Relaxed structures from a DFT study of As on Ge's site in Ge4Se3S (P-1)

They can include metastable forms and reference structures, such as a clean host or a free molecule. Learned potentials proposed many of the starting structures, and made any amorphous part.

A periodic cell (AsGe31S8Se24, charge +1), relaxed in r2SCAN+rVV10:
64
Lattice="-11.7588 0.0165 -0.0215 3.5389 -2.9523 -10.8487 -3.7098 -11.5476 0.0072" pbc="T T T"
Ge -5.91 -13.379 -9.603
Ge -6.957 -7.656 -9.569
Ge -1.095 -7.645 -9.576
Ge -3.476 -10.535 -9.465
Ge -4.51 -4.796 -9.455
Ge -9.255 -10.612 -9.442
Ge 1.411 -4.87 -9.425
Se -8.389 -13.8 -9.254
As -11.812 -13.386 -9.308
Se -9.454 -8.078 -9.254
Se -7.037 -5.113 -9.26
Se -0.063 -10.968 -9.155
Se -5.989 -10.864 -9.23
Se -3.586 -8.008 -9.234
Se -1.12 -5.123 -9.236
Se -2.442 -13.841 -9.149
S -8.849 -10.922 -7.061
S -3.037 -10.884 -7.059
Se -0.656 -8.012 -7.057
S -9.919 -5.2 -7.079
S -4.058 -5.125 -7.082
Se -1.76 -2.212 -7.089
Se -6.543 -7.96 -7.048
Se -7.595 -2.239 -6.97
Ge -7.539 -4.844 -6.762
Ge -8.731 -13.324 -6.737
Ge -6.469 -10.495 -6.714
Ge -9.889 -7.617 -6.745
Ge -4.022 -7.536 -6.72
Ge -1.675 -4.744 -6.742
Ge -3.006 -13.266 -6.59
Ge -0.672 -10.51 -6.619
Ge -7.913 -6.924 -4.155
Ge -2.026 -6.924 -4.152
Ge -11.312 -3.95 -4.151
Ge -10.239 -9.732 -4.145
Ge -4.37 -9.722 -4.14
Ge -5.443 -3.959 -4.133
Ge -3.125 -1.172 -4.142
Ge -9.016 -1.132 -4.089
Se -10.196 -12.271 -3.851
Se -4.313 -12.276 -3.87
Se -11.266 -6.489 -3.871
Se -5.393 -6.502 -3.862
S -7.853 -9.341 -3.826
S -1.972 -9.347 -3.829
S -3.053 -3.579 -3.809
S -8.933 -3.548 -3.803
Se -10.767 -9.347 -1.655
Se -8.349 -6.453 -1.655
Se -11.849 -3.58 -1.665
Se -3.552 -0.681 -1.655
Se -4.877 -9.375 -1.642
Se -2.475 -6.467 -1.65
Se -5.959 -3.591 -1.638
Se -9.448 -0.659 -1.624
Ge -13.288 -9.658 -1.474
Ge -7.398 -9.694 -1.456
Ge -10.849 -6.816 -1.366
Ge -4.972 -6.845 -1.365
Ge -8.482 -3.92 -1.428
Ge -2.61 -3.933 -1.435
Ge -0.195 -1.077 -1.363
Ge -6.046 -1.062 -1.347

A periodic cell (AsGe31S8Se24, charge -1), relaxed in r2SCAN+rVV10:
64
Lattice="-11.7588 0.0165 -0.0215 3.5389 -2.9523 -10.8487 -3.7098 -11.5476 0.0072" pbc="T T T"
As -11.809 -13.401 -9.718
Ge -5.927 -13.423 -9.529
Ge -3.455 -10.574 -9.47
Ge -1.072 -7.679 -9.531
Ge -6.962 -7.623 -9.536
Ge -4.551 -4.757 -9.457
Ge -9.294 -10.596 -9.423
Ge 1.416 -4.851 -9.402
Se -2.405 -13.827 -9.253
Se -0.097 -10.974 -9.294
Se -8.417 -13.782 -9.167
Se -5.978 -10.902 -9.206
Se -9.459 -8.055 -9.235
Se -3.568 -8.041 -9.21
Se -7.052 -5.088 -9.161
Se -1.123 -5.145 -9.21
S -2.979 -10.957 -7.083
S -4.062 -5.139 -7.062
S -8.91 -10.908 -7.032
Se -0.634 -8.055 -7.019
Se -6.534 -7.981 -7.019
S -9.949 -5.154 -7.036
Se -1.672 -2.227 -7.035
Ge -12.364 -10.602 -6.768
Se -7.622 -2.244 -6.75
Ge -2.863 -13.352 -6.662
Ge -6.514 -10.521 -6.703
Ge -9.889 -7.576 -6.711
Ge -4.013 -7.551 -6.69
Ge -1.68 -4.762 -6.719
Ge -7.555 -4.748 -6.61
Ge -5.148 -1.799 -6.626
Ge -4.35 -9.75 -4.251
Ge -2.021 -6.953 -4.159
Ge -7.922 -6.904 -4.151
Ge -8.957 -1.169 -4.196
Ge -3.09 -1.147 -4.159
Ge -10.249 -9.708 -4.105
Ge -11.312 -3.949 -4.13
Ge -5.438 -3.926 -4.129
Se -11.268 -6.512 -3.86
Se -5.402 -6.474 -3.858
Se -10.165 -12.251 -3.792
Se -4.283 -12.26 -3.841
S -1.983 -9.366 -3.814
S -7.87 -9.33 -3.797
S -8.932 -3.573 -3.763
S -3.034 -3.563 -3.806
Se -4.896 -9.337 -1.758
Se -2.475 -6.468 -1.656
Se -10.772 -9.343 -1.617
Se -8.363 -6.434 -1.634
Se -11.842 -3.576 -1.65
Se -5.972 -3.565 -1.626
Se -9.452 -0.665 -1.613
Se -3.53 -0.679 -1.645
Ge -13.326 -9.697 -1.423
Ge -7.392 -9.687 -1.432
Ge -4.981 -6.844 -1.354
Ge -8.494 -3.898 -1.383
Ge -2.593 -3.929 -1.435
Ge -10.863 -6.804 -1.339
Ge -6.034 -1.041 -1.302
Ge -0.175 -1.011 -1.278

A periodic cell (AsGe31S8Se24, charge +1), relaxed in r2SCAN+rVV10:
64
Lattice="-11.7588 0.0165 -0.0215 3.5389 -2.9523 -10.8487 -3.7098 -11.5476 0.0072" pbc="T T T"
Ge -3.506 -10.503 -9.572
Ge -6.962 -7.628 -9.556
Ge -1.155 -7.631 -9.64
Ge -11.741 -13.515 -9.538
Ge -5.873 -13.419 -9.534
Ge -9.26 -10.568 -9.432
Ge 1.347 -4.858 -9.433
Ge -4.539 -4.772 -9.445
Se -0.069 -10.944 -9.286
Se -2.477 -13.868 -9.222
Se -8.365 -13.785 -9.213
Se -5.976 -10.889 -9.179
Se -9.453 -8.044 -9.246
Se -3.628 -8.004 -9.215
Se -7.062 -5.1 -9.229
Se -1.176 -5.147 -9.178
S -8.904 -10.901 -7.051
S -2.925 -10.936 -7.138
Se -0.669 -8.066 -7.086
S -9.959 -5.183 -7.072
S -4.109 -5.107 -7.056
Se -6.582 -7.958 -7.031
Se -7.632 -2.207 -7.038
Se -1.71 -2.208 -7.029
As -0.671 -10.509 -6.95
Ge -8.826 -13.324 -6.713
Ge -6.529 -10.487 -6.672
Ge -9.854 -7.594 -6.74
Ge -4.071 -7.512 -6.677
Ge -7.576 -4.76 -6.732
Ge -1.729 -4.733 -6.677
Ge 0.821 -1.86 -6.733
Ge -10.245 -9.729 -4.11
Ge -4.355 -9.735 -4.111
Ge -7.934 -6.929 -4.141
Ge -2.039 -6.945 -4.111
Ge 0.43 -3.969 -4.12
Ge -5.463 -3.935 -4.143
Ge -9.006 -1.161 -4.113
Ge -3.12 -1.15 -4.139
Se -11.285 -6.495 -3.851
Se -5.411 -6.488 -3.884
Se -10.192 -12.274 -3.821
Se -4.307 -12.27 -3.835
S -1.971 -9.358 -3.789
S -7.862 -9.343 -3.807
S -8.946 -3.568 -3.789
S -3.073 -3.569 -3.817
Se -11.871 -3.575 -1.657
Se -10.76 -9.364 -1.626
Se -4.895 -9.353 -1.632
Se -8.368 -6.457 -1.632
Se -2.506 -6.455 -1.627
Se -5.973 -3.585 -1.632
Se -9.446 -0.683 -1.629
Se -3.558 -0.685 -1.635
Ge -13.285 -9.694 -1.437
Ge -7.412 -9.701 -1.429
Ge -5.008 -6.821 -1.39
Ge -8.495 -3.917 -1.407
Ge -2.631 -3.916 -1.439
Ge -10.864 -6.837 -1.342
Ge -6.054 -1.053 -1.322
Ge -0.191 -1.065 -1.334

A periodic cell (AsGe31S8Se24, charge -1), relaxed in r2SCAN+rVV10:
64
Lattice="-11.7588 0.0165 -0.0215 3.5389 -2.9523 -10.8487 -3.7098 -11.5476 0.0072" pbc="T T T"
Ge -5.891 -13.489 -9.553
Ge -11.805 -13.354 -9.468
Ge -9.188 -10.671 -9.536
Ge -6.949 -7.697 -9.492
Ge -1.125 -7.627 -9.503
Ge -4.539 -4.904 -9.432
Se -8.391 -13.92 -9.297
Se -5.95 -10.94 -9.348
Ge -3.392 -10.616 -9.337
Se -9.439 -8.144 -9.264
Se -3.616 -8.033 -9.255
Ge 1.38 -4.726 -9.313
Se -2.542 -13.706 -9.202
Se -7.062 -5.177 -9.21
Se -1.18 -5.104 -9.203
Se 0.026 -10.826 -9.137
S -8.675 -11.109 -7.181
S -4.104 -5.179 -7.058
S -3.233 -10.85 -7.018
Se -6.523 -8.082 -7.012
Se -0.787 -7.867 -6.953
S -9.986 -5.007 -7.047
Se -7.598 -2.173 -7.024
Se -1.794 -2.21 -7.037
Ge -6.251 -10.66 -6.839
As -11.545 -10.086 -6.77
Ge -9.989 -8.018 -6.785
Ge -4.019 -7.619 -6.754
Ge -5.032 -1.912 -6.816
Ge -2.989 -13.166 -6.702
Ge -7.677 -4.722 -6.729
Ge -1.728 -4.742 -6.725
Ge -12.754 -12.668 -4.21
Ge -7.972 -6.928 -4.198
Ge -5.479 -3.961 -4.169
Ge 0.411 -3.963 -4.18
Ge -3.151 -1.156 -4.164
Ge -10.279 -9.735 -4.055
Ge -4.389 -9.736 -4.144
Ge -2.085 -6.926 -4.125
Se -11.318 -6.488 -3.851
Se -5.445 -6.501 -3.856
Se -10.22 -12.255 -3.84
Se -4.35 -12.273 -3.807
S -7.916 -9.343 -3.778
S -2.019 -9.335 -3.789
S -3.091 -3.567 -3.801
S -8.966 -3.533 -3.83
Se -8.39 -6.426 -1.684
Se -11.88 -3.566 -1.676
Se -6.002 -3.584 -1.661
Se -9.476 -0.658 -1.683
Se -3.581 -0.684 -1.654
Se -10.83 -9.329 -1.617
Se -4.93 -9.332 -1.636
Se -2.525 -6.445 -1.626
Ge -8.531 -3.901 -1.452
Ge -13.358 -9.678 -1.44
Ge -7.438 -9.701 -1.395
Ge -10.884 -6.782 -1.351
Ge -5.036 -6.805 -1.35
Ge -2.637 -3.907 -1.42
Ge -6.074 -1.065 -1.34
Ge -0.196 -1.062 -1.299

A periodic cell (AsGe31S8Se24, atomic moments summing to 0.6 μB), relaxed in r2SCAN+rVV10:
64
Lattice="-11.7588 0.0165 -0.0215 3.5389 -2.9523 -10.8487 -3.7098 -11.5476 0.0072" pbc="T T T"
Ge -5.926 -13.442 -9.569
Ge -1.127 -7.654 -9.614
Ge -11.796 -13.44 -9.499
Ge -6.932 -7.66 -9.538
Ge -9.203 -10.601 -9.415
Ge -3.472 -10.615 -9.364
Ge -4.543 -4.809 -9.448
Ge 1.34 -4.791 -9.41
Se -6.024 -10.908 -9.3
Se -8.414 -13.825 -9.249
Se -2.526 -13.806 -9.18
Se -0.038 -10.889 -9.188
Se -9.414 -8.063 -9.24
Se -3.592 -8.049 -9.234
Se -1.177 -5.155 -9.183
Se -7.057 -5.134 -9.221
S -8.805 -10.953 -7.066
Se -0.587 -8.006 -7.054
S -9.952 -5.149 -7.068
S -4.11 -5.145 -7.068
S -3.29 -10.908 -7.023
Se -6.497 -8.024 -7.035
Se -7.629 -2.199 -7.023
Se -1.813 -2.234 -7.048
Ge -6.365 -10.591 -6.78
As -12.1 -10.383 -6.846
Ge -8.797 -13.351 -6.739
Ge -3.034 -13.24 -6.674
Ge -9.828 -7.558 -6.744
Ge -4.006 -7.571 -6.73
Ge -7.574 -4.742 -6.731
Ge -1.746 -4.745 -6.692
Ge -10.23 -9.73 -4.152
Ge -4.357 -9.749 -4.159
Ge -7.929 -6.935 -4.156
Ge -5.467 -3.951 -4.15
Ge -3.142 -1.157 -4.154
Ge -9.049 -1.143 -4.152
Ge -2.051 -6.947 -4.127
Ge 0.407 -3.961 -4.131
Se -10.221 -12.269 -3.85
Se -11.296 -6.49 -3.859
Se -5.41 -6.495 -3.858
Se -4.335 -12.285 -3.822
S -1.975 -9.36 -3.802
S -7.853 -9.34 -3.797
S -3.08 -3.573 -3.812
S -8.967 -3.548 -3.811
Se -10.786 -9.348 -1.657
Se -8.357 -6.446 -1.659
Se -11.875 -3.568 -1.657
Se -4.899 -9.346 -1.648
Se -2.492 -6.456 -1.632
Se -5.989 -3.575 -1.648
Se -9.457 -0.669 -1.647
Se -3.568 -0.683 -1.65
Ge -13.304 -9.678 -1.444
Ge -7.412 -9.695 -1.417
Ge -10.858 -6.823 -1.355
Ge -4.999 -6.822 -1.362
Ge -8.511 -3.916 -1.434
Ge -2.633 -3.925 -1.433
Ge -6.066 -1.042 -1.353
Ge -0.193 -1.059 -1.318

A periodic cell (AsGe31S8Se24, charge +1), relaxed in r2SCAN+rVV10:
64
Lattice="-11.7588 0.0165 -0.0215 3.5389 -2.9523 -10.8487 -3.7098 -11.5476 0.0072" pbc="T T T"
Ge -11.77 -13.414 -9.529
Ge -5.889 -13.42 -9.532
Ge -9.327 -10.562 -9.451
Ge -3.457 -10.572 -9.457
Ge -6.955 -7.664 -9.52
Ge -1.085 -7.665 -9.542
Ge -4.497 -4.809 -9.407
Ge 1.363 -4.796 -9.442
Se -8.383 -13.819 -9.237
Se -2.513 -13.81 -9.237
Se -5.978 -10.898 -9.23
Se -0.093 -10.903 -9.222
Se -9.456 -8.03 -9.242
Se -3.588 -8.035 -9.239
Se -7.021 -5.132 -9.237
Se -1.155 -5.132 -9.233
S -8.887 -10.921 -7.078
S -3.004 -10.918 -7.087
S -9.948 -5.133 -7.091
Se -6.53 -7.988 -7.014
Se -0.653 -7.99 -7.032
S -4.067 -5.151 -7.041
Se -7.625 -2.204 -7.032
Se -1.735 -2.215 -7.031
Ge -8.819 -13.331 -6.751
Ge -2.928 -13.334 -6.753
Ge -9.894 -7.547 -6.75
Ge -7.566 -4.747 -6.762
Ge -6.5 -10.538 -6.736
Ge -0.615 -10.53 -6.743
Ge -4.005 -7.576 -6.724
Ge -1.678 -4.758 -6.736
Ge -7.901 -6.928 -4.208
Ge -2.042 -6.923 -4.155
Ge -5.408 -3.998 -4.179
Ge -3.086 -1.209 -4.214
Ge -10.296 -9.67 -4.136
Ge -4.371 -9.737 -4.148
Ge 0.385 -3.919 -4.117
As -8.953 -1.179 -3.957
Se -11.281 -6.445 -3.862
Se -10.249 -12.273 -3.789
Se -4.291 -12.287 -3.846
S -1.983 -9.35 -3.804
S -7.906 -9.338 -3.82
Se -5.383 -6.528 -3.85
S -3.022 -3.612 -3.808
S -8.925 -3.472 -3.737
Se -4.906 -9.376 -1.659
Se -8.348 -6.437 -1.683
Se -5.917 -3.61 -1.655
Se -3.553 -0.689 -1.699
Se -10.795 -9.298 -1.649
Se -2.466 -6.478 -1.643
Se -11.851 -3.562 -1.648
Se -9.442 -0.649 -1.604
Ge -13.31 -9.599 -1.457
Ge -7.426 -9.705 -1.442
Ge -2.612 -3.945 -1.411
Ge -4.972 -6.85 -1.329
Ge -10.852 -6.766 -1.35
Ge -8.407 -3.953 -1.302
Ge -0.234 -1.06 -1.342
Ge -6.001 -1.108 -1.247

A periodic cell (AsGe31S8Se24, charge -1), relaxed in r2SCAN+rVV10:
64
Lattice="-11.7588 0.0165 -0.0215 3.5389 -2.9523 -10.8487 -3.7098 -11.5476 0.0072" pbc="T T T"
Ge -11.744 -13.371 -9.562
Ge -6.96 -7.659 -9.57
Ge -5.85 -13.401 -9.532
Ge -9.365 -10.557 -9.47
Ge -1.042 -7.661 -9.477
Ge 1.371 -4.757 -9.484
Ge -3.374 -10.545 -9.376
Ge -4.477 -4.783 -9.447
Se -9.465 -8.019 -9.254
Se -7.001 -5.111 -9.29
Se -8.356 -13.796 -9.241
Se -2.49 -13.774 -9.239
Se -5.915 -10.886 -9.208
Se -0.089 -10.907 -9.158
Se -3.552 -8.008 -9.224
Se -1.14 -5.119 -9.239
S -8.853 -10.905 -7.078
Se -6.537 -7.976 -7.065
S -9.922 -5.126 -7.126
S -4.038 -5.124 -7.072
Se -7.619 -2.205 -7.057
S -3 -10.904 -6.988
Se -0.683 -7.914 -6.965
Se -1.727 -2.203 -7.029
Ge -7.53 -4.745 -6.787
Ge -8.81 -13.312 -6.741
Ge -2.927 -13.333 -6.719
Ge -6.483 -10.51 -6.714
Ge -9.91 -7.538 -6.739
Ge -4.02 -7.536 -6.728
Ge -1.644 -4.755 -6.737
Ge -12.396 -10.499 -6.506
Ge -4.429 -9.694 -4.155
Ge -11.061 -4.047 -4.23
Ge -5.424 -3.941 -4.164
Ge -3.129 -1.172 -4.164
As -12.699 -12.504 -4.126
Ge -10.212 -9.753 -4.131
Ge -2.103 -6.858 -4.126
Ge -8.07 -6.745 -4.081
Se -4.335 -12.245 -3.864
S -8.68 -4.152 -3.936
Se -10.288 -12.283 -3.83
S -7.872 -9.437 -3.818
S -2.051 -9.245 -3.799
Se -11.328 -6.546 -3.826
Se -5.49 -6.457 -3.845
S -3.018 -3.584 -3.845
Se -11.757 -3.561 -1.756
Se -9.469 -0.534 -1.77
Se -4.941 -9.369 -1.665
Se -5.93 -3.654 -1.659
Se -3.577 -0.745 -1.663
Se -10.827 -9.368 -1.642
Se -2.527 -6.411 -1.626
Ge -8.468 -4.045 -1.579
Ge -7.471 -9.726 -1.492
Se -8.326 -6.6 -1.538
Ge -2.551 -3.872 -1.473
Ge -13.368 -9.553 -1.443
Ge -0.181 -1.07 -1.392
Ge -10.851 -6.865 -1.299
Ge -5.033 -6.829 -1.336
Ge -6.055 -1.148 -1.298

A periodic cell (AsGe31S8Se24, charge -1), relaxed in r2SCAN+rVV10:
64
Lattice="-11.7588 0.0165 -0.0215 3.5389 -2.9523 -10.8487 -3.7098 -11.5476 0.0072" pbc="T T T"
Ge -0.175 -13.325 -9.991
Ge -5.869 -13.444 -9.533
Ge -6.97 -7.693 -9.458
Ge -9.304 -10.62 -9.357
Ge -1.042 -7.632 -9.388
Ge -4.549 -4.836 -9.422
Ge 1.291 -4.691 -9.436
Se -8.371 -13.839 -9.329
Se -6.068 -10.883 -9.334
Ge -3.506 -10.517 -9.348
Se -3.587 -7.96 -9.281
Se -2.569 -13.699 -9.244
Se -9.457 -8.072 -9.194
Se -7.078 -5.16 -9.177
Se -1.21 -5.065 -9.217
Se -0.145 -10.933 -9.125
Se -7.44 -2.243 -7.376
S -8.815 -10.998 -7.06
S -10.037 -5.069 -7.091
S -4.12 -5.145 -7.06
S -3.453 -10.699 -7.001
Se -6.485 -8.029 -6.988
Se -0.671 -8.002 -6.956
Se -1.908 -2.15 -7.036
Ge -8.559 -13.379 -6.813
As -12.255 -11.685 -6.795
Ge -6.288 -10.614 -6.808
Ge -3.974 -7.583 -6.791
Ge -2.733 -12.969 -6.747
Ge -10.022 -7.529 -6.713
Ge -7.702 -4.749 -6.706
Ge -1.751 -4.665 -6.734
Ge -1.996 -6.95 -4.287
Ge -10.235 -9.695 -4.185
Ge -4.323 -9.745 -4.2
Ge -7.93 -6.906 -4.161
Ge -5.453 -3.922 -4.159
Ge 0.429 -3.904 -4.186
Ge -3.111 -1.145 -4.192
Ge -8.947 -1.105 -4.052
Se -4.295 -12.273 -3.852
S -1.957 -9.372 -3.851
Se -11.269 -6.438 -3.869
Se -10.174 -12.242 -3.798
S -7.869 -9.304 -3.778
Se -5.419 -6.469 -3.836
S -8.924 -3.503 -3.823
S -3.067 -3.544 -3.796
Se -10.81 -9.278 -1.688
Se -8.376 -6.409 -1.653
Se -2.482 -6.44 -1.69
Se -5.958 -3.557 -1.656
Se -11.848 -3.549 -1.687
Se -3.524 -0.651 -1.66
Se -4.899 -9.305 -1.637
Se -9.454 -0.624 -1.616
Ge -13.316 -9.605 -1.492
Ge -7.424 -9.671 -1.387
Ge -8.477 -3.892 -1.427
Ge -2.602 -3.925 -1.413
Ge -0.198 -1.051 -1.358
Ge -10.888 -6.755 -1.349
Ge -4.976 -6.757 -1.342
Ge -6.008 -1.031 -1.301

A periodic cell (AsGe31S8Se24, charge -1), relaxed in r2SCAN+rVV10:
64
Lattice="-11.7588 0.0165 -0.0215 3.5389 -2.9523 -10.8487 -3.7098 -11.5476 0.0072" pbc="T T T"
Ge -1.05 -7.545 -9.707
Ge -11.778 -13.532 -9.595
Ge -5.938 -13.37 -9.643
Se 0.267 -11.025 -9.608
Ge -6.799 -7.741 -9.563
Ge -8.92 -10.74 -9.505
Ge -4.514 -4.823 -9.485
Ge 1.355 -4.714 -9.451
Se -9.272 -8.158 -9.359
Se -8.445 -13.844 -9.304
Se -5.996 -10.91 -9.306
Se -7.009 -5.206 -9.284
Se -1.164 -5.064 -9.277
Se -3.471 -8.047 -9.238
Se -2.538 -13.741 -9.149
Ge -2.953 -10.549 -9.006
As -0.787 -10.446 -7.498
Se -0.482 -8.044 -7.243
S -8.956 -11.001 -7.149
Se -6.417 -8.058 -7.054
S -9.923 -5.234 -7.143
S -4.102 -5.158 -7.103
Se -1.868 -2.271 -7.093
Se -7.667 -2.24 -7.097
Ge -9.728 -7.67 -6.895
Ge -8.859 -13.361 -6.786
S -3.645 -10.915 -6.763
Ge -6.367 -10.664 -6.82
Ge -3.941 -7.571 -6.756
Ge -7.559 -4.772 -6.807
Ge -1.735 -4.766 -6.785
Ge -3.157 -13.227 -6.577
Ge -4.354 -9.754 -4.172
Ge -10.222 -9.729 -4.231
Ge -7.875 -6.965 -4.207
Ge -2.021 -6.951 -4.198
Ge -5.423 -4.01 -4.203
Ge 0.446 -3.999 -4.182
Ge -3.141 -1.165 -4.22
Ge -9.032 -1.144 -4.244
Se -10.212 -12.281 -3.92
S -1.96 -9.359 -3.861
Se -11.255 -6.52 -3.91
Se -5.362 -6.536 -3.855
S -8.934 -3.558 -3.88
S -3.045 -3.592 -3.865
Se -4.35 -12.306 -3.815
S -7.844 -9.373 -3.845
Se -10.755 -9.376 -1.726
Se -4.882 -9.4 -1.665
Se -8.293 -6.476 -1.704
Se -2.428 -6.46 -1.716
Se -11.825 -3.599 -1.711
Se -5.963 -3.589 -1.709
Se -9.447 -0.687 -1.72
Se -3.577 -0.69 -1.703
Ge -13.282 -9.694 -1.519
Ge -7.41 -9.706 -1.452
Ge -8.48 -3.951 -1.506
Ge -2.587 -3.935 -1.491
Ge -10.795 -6.853 -1.39
Ge -6.072 -1.056 -1.414
Ge -4.916 -6.88 -1.318
Ge -0.166 -1.095 -1.313

A periodic cell (AsGe71S18Se54, charge +1), relaxed in r2SCAN+rVV10:
144
Lattice="7.2487 8.5952 -10.8559 7.1351 8.7137 10.8612 10.3895 -8.62 10.8881" pbc="T T T"
S 5.502 6.389 -7.061
Se 7.841 9.329 -7.006
Ge 7.884 6.762 -6.72
Ge 7.559 4.622 -4.118
Ge 10.026 7.59 -4.116
Se 10.085 5.036 -3.846
S 12.413 7.97 -3.794
Se 4.708 2.169 -1.639
Se 10.588 2.157 -1.63
Se 7.122 5.068 -1.626
Se 13.003 5.062 -1.62
Se 9.5 7.935 -1.628
Se 11.925 10.838 -1.622
Ge 2.183 1.842 -1.447
Ge 8.061 1.834 -1.427
Ge 13.932 1.833 -1.43
Ge 4.614 4.703 -1.36
Ge 6.974 7.613 -1.427
Ge 12.848 7.61 -1.426
Ge 11.77 13.382 -1.425
Ge 10.49 4.692 -1.346
Ge 9.413 10.472 -1.346
Ge 14.34 3.962 1.334
Ge 10.843 6.835 1.347
Ge 16.689 6.83 1.277
Ge 11.958 1.043 1.365
Ge 17.833 0.97 1.383
Ge 6.068 1.051 1.355
Ge 8.492 3.927 1.435
Ge 13.275 9.698 1.427
Ge 15.639 12.597 1.351
Se 3.558 0.684 1.636
Se 9.45 0.683 1.649
Se 15.325 0.655 1.648
Se 5.963 3.589 1.645
Se 17.737 3.562 1.604
Se 8.334 6.467 1.633
Se 14.192 6.48 1.632
Se 10.756 9.366 1.64
Se 13.13 12.24 1.633
Se 11.864 3.584 1.67
Se 16.65 9.329 1.673
Se 15.563 15.134 1.652
S 4.143 -2.227 3.809
S 10.023 -2.224 3.817
S 3.044 3.558 3.795
S 8.931 3.558 3.811
S 14.878 3.555 3.767
Se 17.14 6.422 3.826
Se 5.373 6.497 3.848
S 7.845 9.334 3.802
S 13.703 9.338 3.808
Se 6.475 0.712 3.857
Se 12.382 0.709 3.869
As 17.135 3.968 3.949
Se 11.241 6.502 3.861
Se 10.172 12.262 3.851
Se 16.054 12.252 3.861
Ge 12.409 -1.858 4.146
Ge 6.53 -1.843 4.136
Ge 3.128 1.129 4.128
Ge 8.998 1.13 4.137
Ge 14.908 1.05 4.142
Ge 5.439 3.948 4.137
Ge 7.907 6.914 4.129
Ge 10.231 9.712 4.136
Ge 12.696 12.671 4.131
Ge 11.302 3.958 4.166
Ge 13.757 6.923 4.155
Ge 16.081 9.714 4.16
Ge 6.183 -3.981 6.734
Ge 8.661 -1.006 6.732
Ge 5.105 1.8 6.742
Ge 10.992 1.792 6.74
Ge 7.576 4.766 6.733
Ge 9.901 7.57 6.736
Ge 12.372 10.535 6.733
Ge 18.248 10.518 6.742
Ge 12.073 -3.991 6.752
Ge 14.543 -1.02 6.756
Ge 16.862 1.784 6.785
Ge 13.458 4.758 6.756
Ge 19.333 4.751 6.779
Ge 15.776 7.555 6.767
Se 8.713 -3.563 6.994
Se 14.598 -3.571 7.029
Se 7.634 2.214 7.012
Se 13.522 2.208 7.013
Se 19.392 2.195 7.04
Se 12.431 7.98 7.003
Se 18.303 7.962 7.015
S 11.049 -0.633 7.063
S 16.928 -0.634 7.088
S 9.963 5.143 7.057
S 15.846 5.13 7.072
S 21.714 5.126 7.09
S 14.759 10.909 7.062
S 20.635 10.903 7.065
Se 9.21 -6.43 9.235
Se 11.619 -3.539 9.243
Se 8.129 -0.662 9.229
Se 14.002 -0.672 9.237
Se 10.556 2.233 9.232
Se 7.046 5.118 9.223
Se 12.923 5.105 9.235
Se 9.467 8.012 9.228
Se 15.344 8.002 9.247
Se 21.223 8.003 9.249
Se 16.43 2.223 9.261
Se 18.807 5.099 9.255
Ge 11.476 -0.992 9.43
Ge 10.395 4.777 9.428
Ge 16.276 4.771 9.443
Ge 9.105 -3.895 9.481
Ge 8.045 1.875 9.512
Ge 13.915 1.863 9.518
Ge 12.829 7.64 9.511
Ge 18.712 7.636 9.523
Ge 6.957 7.65 9.5
Ge 15.39 -1.782 12.224
Ge 14.285 3.986 12.223
Ge 20.156 3.977 12.232
Ge 13.072 -4.697 12.319
Ge 11.934 1.062 12.306
Ge 17.809 1.077 12.315
Ge 16.723 6.849 12.308
Ge 22.595 6.816 12.31
Ge 10.847 6.852 12.303
Se 12.873 -2.165 12.499
Se 15.281 0.748 12.515
Se 11.773 3.604 12.505
Se 17.647 3.618 12.513
Se 14.194 6.524 12.509
Se 20.071 6.514 12.517
S 12.37 0.681 14.678
Se 14.688 3.646 14.726
Ge 12.49 -1.731 14.993
Ge 14.763 1.095 15.005
Ge 11.339 4.062 14.995
Ge 17.216 4.063 15.005
Ge 14.408 -1.044 17.622
Ge 16.885 1.922 17.61
Se 16.934 -0.631 17.89
S 19.272 2.298 17.935
